Relaxed point defects in ZnMgGa4Te8 (P-4)

Each is one defect in a periodic cell, named by the atoms that it adds and removes. Nearby atoms may have rearranged, and its site needn't be the most stable one. Unless it was free, the lattice is the bulk crystal's, which may come from another functional.

Mg in place of one Ga atom (Ga31Mg9Te64Zn8, charge -1), relaxed in r2SCAN:
112
Lattice="0 12.218 -11.8907 12.218 0 -11.8907 -12.218 0 -11.8907" pbc="T T T"
Te 1.497 10.821 -31.331
Mg -3.05 9.182 -29.727
Mg 3.049 9.166 -29.728
Ga -0.07 12.203 -29.698
Te 1.396 7.636 -28.092
Te 4.713 10.686 -28.089
Te -1.393 10.637 -28.032
Ga -3.073 6.12 -26.732
Ga 3.048 6.095 -26.712
Ga -9.144 12.207 -26.732
Ga -3.066 12.195 -26.712
Te -1.496 7.74 -25.366
Te 1.489 4.498 -25.323
Te 4.618 7.713 -25.329
Te -4.642 10.6 -25.316
Te 1.484 10.61 -25.328
Te 7.598 10.618 -25.331
Ga -3.05 3.125 -23.795
Zn -6.091 6.11 -23.783
Zn -0.049 6.106 -23.796
Zn 6.097 6.098 -23.775
Ga -9.163 9.176 -23.777
Ga -3.058 9.152 -23.776
Ga 3.051 9.164 -23.77
Ga 9.163 9.168 -23.769
Te 1.689 1.393 -22.263
Te -1.687 4.718 -22.27
Te 4.478 4.606 -22.247
Te -4.48 7.572 -22.205
Te 1.601 7.576 -22.236
Te 7.719 7.582 -22.22
Te -1.617 10.738 -22.223
Te 4.502 10.745 -22.225
Te -7.733 10.751 -22.209
Te 10.621 10.752 -22.242
Ga -6.109 9.163 -20.869
Mg -0.002 3.057 -20.827
Ga 0 9.158 -20.847
Ga 6.109 9.165 -20.837
Te 4.566 1.416 -19.451
Te 7.627 4.709 -19.469
Te -7.636 7.512 -19.47
Te 4.571 7.504 -19.488
Te 10.684 7.511 -19.471
Te -4.587 10.817 -19.467
Te 1.531 10.818 -19.467
Te 7.644 10.826 -19.485
Te -1.61 1.314 -19.4
Te -4.569 4.694 -19.45
Te 1.602 4.802 -19.395
Te -1.504 7.511 -19.44
Ga 6.101 0.004 -17.841
Mg -3.042 3.017 -17.811
Mg -9.157 3.052 -17.835
Mg 3.039 3.096 -17.814
Mg 9.158 3.058 -17.834
Ga -6.107 6.107 -17.842
Ga 0.059 6.129 -17.804
Ga 6.094 6.111 -17.842
Ga 12.211 6.111 -17.837
Mg 3.049 9.146 -17.836
Mg -3.052 9.165 -17.834
Ga 6.118 12.216 -17.842
Te -4.731 1.518 -16.178
Te 1.386 1.521 -16.206
Te 7.499 1.532 -16.204
Te -7.497 4.574 -16.202
Te -1.386 4.585 -16.199
Te 4.732 4.586 -16.174
Te 10.818 4.579 -16.202
Te -4.716 7.639 -16.201
Te 7.493 7.655 -16.224
Te -1.394 10.688 -16.197
Te 4.727 10.668 -16.219
Te 1.395 7.688 -16.144
Ga 3.045 0.006 -14.833
Ga 9.171 0.015 -14.821
Ga -3.047 6.105 -14.832
Ga 3.066 6.132 -14.822
Te -7.563 1.607 -13.485
Te 7.561 4.505 -13.485
Te 1.494 10.592 -13.474
Te -1.497 1.6 -13.438
Te 4.625 1.609 -13.442
Te 10.73 1.617 -13.433
Te -4.627 4.502 -13.442
Te 1.494 4.512 -13.438
Te -1.488 7.721 -13.435
Te 4.64 7.729 -13.424
Zn -12.164 0.014 -11.906
Zn -6.127 0.004 -11.893
Zn -0.008 -0.001 -11.89
Zn 6.122 0.016 -11.885
Ga -9.17 2.987 -11.903
Ga -3.06 3.053 -11.884
Ga 3.057 3.058 -11.885
Zn 0.009 6.117 -11.889
Te 7.744 1.501 -10.354
Te -4.498 1.471 -10.328
Te 1.617 1.473 -10.329
Te -1.613 4.634 -10.333
Te 4.501 4.635 -10.332
Te 1.62 7.588 -10.328
Ga -6.122 3.054 -8.961
Ga 0.001 3.055 -8.96
Ga 6.123 3.054 -8.962
Ga -0.002 9.17 -8.958
Te -1.527 1.403 -7.577
Te 4.589 1.402 -7.582
Te 1.525 4.708 -7.575
Ga 0.002 0 -5.946
Te 1.402 1.527 -4.314
